Relaxed surfaces of TbPd2Si2 (I4/mmm)

Miller indices refer to the conventional cell with roughly a = 4.1 Å, c = 9.9 Å. A slab's termination, or an adsorbate's site, needn't be the most stable one. Unless it was free, the lattice is the bulk crystal's, which may come from another functional.

A (103) slab (6 Pd, 6 Si and 3 Tb atoms), relaxed in RPBE:
15
Lattice="4.1976 0 0 -2.0988 8.0466 0 0 0 21.9142" pbc="T T F"
Pd 2.098 1.508 7.95
Si 0 7.053 7.97
Tb 2.099 4.79 8.485
Si -0.001 2.455 8.637
Pd 2.098 7.904 8.898
Pd 0 6.36 10.325
Si 0 3.836 10.59
Tb 2.099 1.477 10.957
Si 2.099 7.166 11.325
Pd 2.099 4.641 11.589
Pd 0 3.097 13.016
Si 0.001 0.5 13.277
Tb 0 6.212 13.429
Si 2.099 3.949 13.944
Pd 2.1 1.447 13.964

A (103) slab with H added as an adsorbate (1 H, 12 Pd, 12 Si and 6 Tb atoms), relaxed in RPBE with the first 16 atoms held:
31
Lattice="2.0988 8.0466 0 -8.3952 0 0 0 0 21.9142" pbc="T T F"
Pd -6.297 1.508 6.7
Pd -2.1 1.508 6.7
Si -4.197 7.053 6.72
Si 0 7.053 6.72
Tb -6.297 4.79 7.235
Tb -2.099 4.79 7.235
Si -4.199 2.455 7.387
Si -0.001 2.455 7.387
Pd -6.297 7.904 7.648
Pd -2.099 7.904 7.648
Pd -4.198 6.36 9.075
Pd 0 6.36 9.075
Si -4.198 3.836 9.34
Si 0 3.836 9.34
Tb -6.296 1.477 9.707
Tb -2.099 1.477 9.707
Si -6.296 7.163 10.079
Si -2.096 7.168 10.073
Pd -6.295 4.632 10.326
Pd -2.099 4.653 10.347
Pd -4.199 3.135 11.783
Pd 0.002 3.14 11.782
Si -4.196 0.531 12
Si 0.001 0.552 11.99
Tb -4.217 6.269 12.191
Tb 0.022 6.256 12.191
Pd -6.293 1.462 12.748
Pd -2.1 1.475 12.694
Si -6.295 3.96 12.665
Si -2.101 3.985 12.701
H -6.302 5.384 13.472

A (103) slab with H added as an adsorbate (1 H, 12 Pd, 12 Si and 6 Tb atoms), relaxed in RPBE with the first 16 atoms held:
31
Lattice="2.0988 8.0466 0 -8.3952 0 0 0 0 21.9142" pbc="T T F"
Pd -6.297 1.508 6.7
Pd -2.1 1.508 6.7
Si -4.197 7.053 6.72
Si 0 7.053 6.72
Tb -6.297 4.79 7.235
Tb -2.099 4.79 7.235
Si -4.199 2.455 7.387
Si -0.001 2.455 7.387
Pd -6.297 7.904 7.648
Pd -2.099 7.904 7.648
Pd -4.198 6.36 9.075
Pd 0 6.36 9.075
Si -4.198 3.836 9.34
Si 0 3.836 9.34
Tb -6.296 1.477 9.707
Tb -2.099 1.477 9.707
Si -2.098 7.182 10.043
Si -6.295 7.17 10.079
Pd -6.295 4.649 10.332
Pd -2.099 4.666 10.348
Pd -4.195 3.161 11.784
Pd 0.002 3.154 11.765
Si -4.198 0.543 12.05
Si 0.003 0.53 12.011
Tb -4.163 6.27 12.205
Tb -0.035 6.266 12.203
Pd -6.3 1.505 12.669
Pd -2.09 1.492 12.673
Si -6.299 4.023 12.694
Si -2.09 3.989 12.703
H -2.099 7.121 12.926

A (112) slab (6 Pd, 6 Si and 3 Tb atoms), relaxed in RPBE:
15
Lattice="5.8235 0 0 0 5.9363 0 0 0 21.685" pbc="T T F"
Si 3.304 0 7.717
Pd 1.461 1.433 8.386
Tb 4.319 2.968 8.432
Pd 1.461 4.503 8.386
Si 5.328 0 8.829
Si 1.786 2.968 10.237
Tb 2.798 0 10.842
Pd 5.709 1.474 10.842
Pd 5.709 4.462 10.842
Si 3.81 2.968 11.448
Si 0.268 0 12.856
Pd 4.135 1.433 13.299
Tb 1.276 2.968 13.253
Pd 4.135 4.503 13.299
Si 2.292 0 13.968

A (112) slab with H added as an adsorbate (1 H, 6 Pd, 6 Si and 3 Tb atoms), relaxed in RPBE with the first 9 atoms held:
16
Lattice="5.8235 0 0 0 5.9363 0 0 0 21.685" pbc="T T F"
Si 3.304 0 6.467
Pd 1.461 1.433 7.136
Pd 1.461 4.503 7.136
Tb 4.319 2.968 7.182
Si 5.328 0 7.579
Si 1.786 2.968 8.987
Tb 2.798 0 9.592
Pd 5.709 1.474 9.592
Pd 5.709 4.462 9.592
Si 3.811 2.968 10.197
Si 0.186 0 11.609
Tb 1.194 2.968 11.947
Pd 4.054 1.421 12.049
Pd 4.054 4.516 12.049
Si 2.226 0 12.827
H 1.861 0 14.299

A (112) slab with H added as an adsorbate (1 H, 6 Pd, 6 Si and 3 Tb atoms), relaxed in RPBE with the first 9 atoms held:
16
Lattice="5.8235 0 0 0 5.9363 0 0 0 21.685" pbc="T T F"
Si 3.304 0 6.467
Pd 1.461 1.433 7.136
Pd 1.461 4.503 7.136
Tb 4.319 2.968 7.182
Si 5.328 0 7.579
Si 1.786 2.968 8.987
Tb 2.798 0 9.592
Pd 5.709 1.474 9.592
Pd 5.709 4.462 9.592
Si 3.792 2.968 10.21
Si 0.234 0 11.603
Tb 1.26 2.968 12.048
Pd 4.17 1.495 12.164
Pd 4.17 4.441 12.164
Si 2.328 0 12.587
H 4.974 2.968 13.006
